Relaxed structures from a DFT study of these cases:
- Ag in place of one Cu atom in the top plane of the Cu(111) surface
- Ag in place of one Cu atom 2.1 Å below the Cu(111) surface
- Ag in place of one Cu atom 4.1 Å below the Cu(111) surface

They can include metastable forms, forms that only their symmetry keeps from distorting, and reference structures, such as a clean host or a free molecule. Many lattices were held, and may come from another functional. Learned potentials proposed many of the starting structures, and made any amorphous part.

A slab (54 Cu atoms), relaxed in rev-vdW-DF2 with the first 18 atoms held:
54
Lattice="7.6515 0 0 -3.8258 6.6264 0 0 0 23.9" pbc="T T F"
Cu 0 0 5.5
Cu 2.55 0 5.5
Cu 5.101 0 5.5
Cu -1.275 2.209 5.5
Cu 1.275 2.209 5.5
Cu 3.826 2.209 5.5
Cu -2.55 4.418 5.5
Cu 0 4.418 5.5
Cu 2.55 4.418 5.5
Cu 0 1.472 7.583
Cu 2.551 1.472 7.583
Cu 5.101 1.472 7.583
Cu -1.275 3.681 7.583
Cu 1.275 3.681 7.583
Cu 3.826 3.681 7.583
Cu -2.551 5.89 7.583
Cu 0 5.89 7.583
Cu 2.55 5.89 7.583
Cu 1.275 0.736 9.672
Cu 3.825 0.736 9.672
Cu 6.376 0.736 9.672
Cu 0 2.945 9.672
Cu 2.55 2.944 9.672
Cu 5.101 2.944 9.672
Cu -1.275 5.153 9.672
Cu 1.275 5.153 9.672
Cu 3.825 5.153 9.672
Cu 1.275 2.208 11.759
Cu 3.825 2.207 11.759
Cu 6.376 2.208 11.759
Cu -0.001 4.416 11.76
Cu 2.55 4.416 11.759
Cu 5.101 4.416 11.759
Cu -1.275 6.625 11.759
Cu 1.274 6.625 11.759
Cu 3.825 6.625 11.759
Cu 0 1.471 13.85
Cu 2.55 1.471 13.85
Cu 5.1 1.471 13.85
Cu 1.274 3.679 13.85
Cu 3.825 3.679 13.85
Cu -2.551 5.888 13.85
Cu -0.001 5.888 13.85
Cu 2.55 5.888 13.85
Cu -1.276 3.679 13.85
Cu 1.275 0.735 15.911
Cu 3.825 0.734 15.911
Cu 6.375 0.735 15.911
Cu 0 2.944 15.911
Cu 2.55 2.943 15.911
Cu 5.101 2.943 15.911
Cu -1.275 5.152 15.911
Cu 1.274 5.152 15.911
Cu 3.825 5.152 15.911

A slab (1 Ag and 53 Cu atoms), relaxed in rev-vdW-DF2 with the first 18 atoms held:
54
Lattice="7.6515 0 0 -3.8258 6.6264 0 0 0 23.9" pbc="T T F"
Cu 0 0 5.5
Cu 2.55 0 5.5
Cu 5.101 0 5.5
Cu -1.275 2.209 5.5
Cu 1.275 2.209 5.5
Cu 3.826 2.209 5.5
Cu -2.55 4.418 5.5
Cu 0 4.418 5.5
Cu 2.55 4.418 5.5
Cu 0 1.472 7.583
Cu 2.551 1.472 7.583
Cu 5.101 1.472 7.583
Cu -1.275 3.681 7.583
Cu 1.275 3.681 7.583
Cu 3.826 3.681 7.583
Cu -2.551 5.89 7.583
Cu 0 5.89 7.583
Cu 2.55 5.89 7.583
Cu 1.275 0.736 9.673
Cu 3.826 0.735 9.671
Cu 6.374 0.735 9.672
Cu -0.001 2.946 9.671
Cu 2.55 2.945 9.671
Cu 5.1 2.944 9.669
Cu -1.275 5.152 9.671
Cu 1.274 5.153 9.675
Cu 3.824 5.152 9.672
Cu 1.274 2.21 11.757
Cu 3.825 2.208 11.756
Cu 6.373 2.208 11.756
Cu -0.001 4.416 11.766
Cu 2.548 4.416 11.766
Cu 5.1 4.414 11.756
Cu -1.274 6.624 11.757
Cu 1.273 6.624 11.766
Cu 3.822 6.624 11.757
Cu -0.003 1.47 13.836
Cu 2.547 1.47 13.836
Cu 5.097 1.468 13.849
Cu -1.277 3.679 13.849
Cu 3.821 3.679 13.849
Cu -2.553 5.888 13.836
Cu 1.271 3.681 13.863
Cu -0.001 5.886 13.863
Cu 2.544 5.886 13.863
Cu 1.271 0.733 15.9
Cu 3.8 0.768 15.911
Cu 6.392 0.768 15.91
Cu -0.027 2.906 15.911
Cu 2.566 2.906 15.91
Cu 5.096 2.941 15.91
Cu -1.322 5.149 15.911
Cu 3.862 5.15 15.91
Ag 1.27 5.15 16.208

A slab (1 Ag and 53 Cu atoms), relaxed in rev-vdW-DF2 with the first 18 atoms held:
54
Lattice="7.6515 0 0 -3.8258 6.6264 0 0 0 23.9" pbc="T T F"
Cu 0 0 5.5
Cu 2.55 0 5.5
Cu 5.101 0 5.5
Cu -1.275 2.209 5.5
Cu 1.275 2.209 5.5
Cu 3.826 2.209 5.5
Cu -2.55 4.418 5.5
Cu 0 4.418 5.5
Cu 2.55 4.418 5.5
Cu 0 1.472 7.583
Cu 2.551 1.472 7.583
Cu 5.101 1.472 7.583
Cu -1.275 3.681 7.583
Cu 1.275 3.681 7.583
Cu 3.826 3.681 7.583
Cu -2.551 5.89 7.583
Cu 0 5.89 7.583
Cu 2.55 5.89 7.583
Cu 1.272 0.739 9.662
Cu 3.826 0.739 9.665
Cu 6.379 0.739 9.662
Cu 0 2.941 9.662
Cu 2.552 2.946 9.677
Cu 5.099 2.946 9.677
Cu -1.278 5.151 9.665
Cu 1.278 5.151 9.665
Cu 3.826 5.151 9.678
Cu 2.527 0.012 11.722
Cu 5.123 0.012 11.722
Cu 0 4.391 11.722
Cu 0 0.001 11.758
Cu -1.275 2.208 11.758
Cu 1.274 2.208 11.758
Cu 3.825 2.206 11.773
Cu -2.55 4.417 11.773
Cu 2.549 4.417 11.773
Cu 0 1.474 13.857
Cu 2.532 1.508 13.87
Cu 5.119 1.508 13.87
Cu -1.299 3.647 13.87
Cu 1.298 3.648 13.87
Cu 3.825 3.68 13.871
Cu -2.592 5.887 13.87
Ag -0.001 5.889 13.879
Cu 2.591 5.887 13.87
Cu 1.277 0.736 15.924
Cu 6.374 0.736 15.924
Cu 2.553 2.946 15.949
Cu 5.098 2.946 15.949
Cu 0 2.95 15.924
Cu 3.825 5.151 15.948
Cu 3.825 0.769 16.014
Cu -1.306 5.138 16.014
Cu 1.305 5.138 16.014

A slab (1 Ag and 53 Cu atoms), relaxed in rev-vdW-DF2 with the first 18 atoms held:
54
Lattice="7.6515 0 0 -3.8258 6.6264 0 0 0 23.9" pbc="T T F"
Cu 0 0 5.5
Cu 2.55 0 5.5
Cu 5.101 0 5.5
Cu -1.275 2.209 5.5
Cu 1.275 2.209 5.5
Cu 3.826 2.209 5.5
Cu -2.55 4.418 5.5
Cu 0 4.418 5.5
Cu 2.55 4.418 5.5
Cu 0 1.472 7.583
Cu 2.551 1.472 7.583
Cu 5.101 1.472 7.583
Cu -1.275 3.681 7.583
Cu 1.275 3.681 7.583
Cu 3.826 3.681 7.583
Cu -2.551 5.89 7.583
Cu 0 5.89 7.583
Cu 2.55 5.89 7.583
Cu 0 2.917 9.646
Cu -1.299 5.167 9.646
Cu 1.298 5.167 9.646
Cu 1.275 0.736 9.679
Cu 3.825 0.736 9.689
Cu 6.376 0.736 9.679
Cu 2.55 2.944 9.689
Cu 5.101 2.944 9.689
Cu 3.825 5.153 9.679
Cu 2.53 0.036 11.792
Cu 5.121 0.036 11.792
Cu 1.297 2.172 11.792
Cu 3.825 2.207 11.794
Cu 6.353 2.172 11.792
Ag -0.001 4.417 11.801
Cu 2.592 4.415 11.792
Cu 5.058 4.415 11.792
Cu 3.825 6.626 11.782
Cu 0 1.474 13.888
Cu 2.554 1.473 13.908
Cu 5.096 1.473 13.908
Cu 3.825 3.675 13.908
Cu -2.549 5.887 13.888
Cu 2.548 5.888 13.888
Cu -1.302 3.665 13.952
Cu 1.301 3.665 13.952
Cu 0 5.919 13.952
Cu 1.274 0.734 15.955
Cu 3.825 0.743 15.992
Cu 6.377 0.734 15.955
Cu 0 2.939 15.981
Cu 2.557 2.939 15.992
Cu 5.094 2.939 15.992
Cu -1.279 5.154 15.981
Cu 1.279 5.154 15.981
Cu 3.826 5.154 15.955
